Relaxed crystal structures

Rb3Y(BO3)2 (P-3m1), relaxed in r2SCAN:
{"group": "P-3m1", "cell": {"a": 5.609, "c": 7.076}, "sites": [["Rb", "1a", 0, 0, 0], ["Rb", "2d", "1/3", "2/3", 0.2446], ["Y", "1b", 0, 0, 0.5], ["B", "2d", "1/3", "2/3", 0.6885], ["O", "6i", 0.1905, 0.8095, 0.6888]]}

Rb3Y(BO3)2 (Pnnm), relaxed in r2SCAN:
{"group": "Pnnm", "cell": {"a": 9.454, "b": 7.056, "c": 5.627}, "sites": [["Y", "2a", 0, 0, 0], ["Rb", "2c", 0, 0.5, 0], ["Rb", "4g", 0.3353, 0.2684, 0], ["B", "4g", 0.6689, 0.2713, 0], ["O", "4g", 0.8021, 0.1875, 0], ["O", "8h", 0.1021, 0.1855, 0.2867]]}
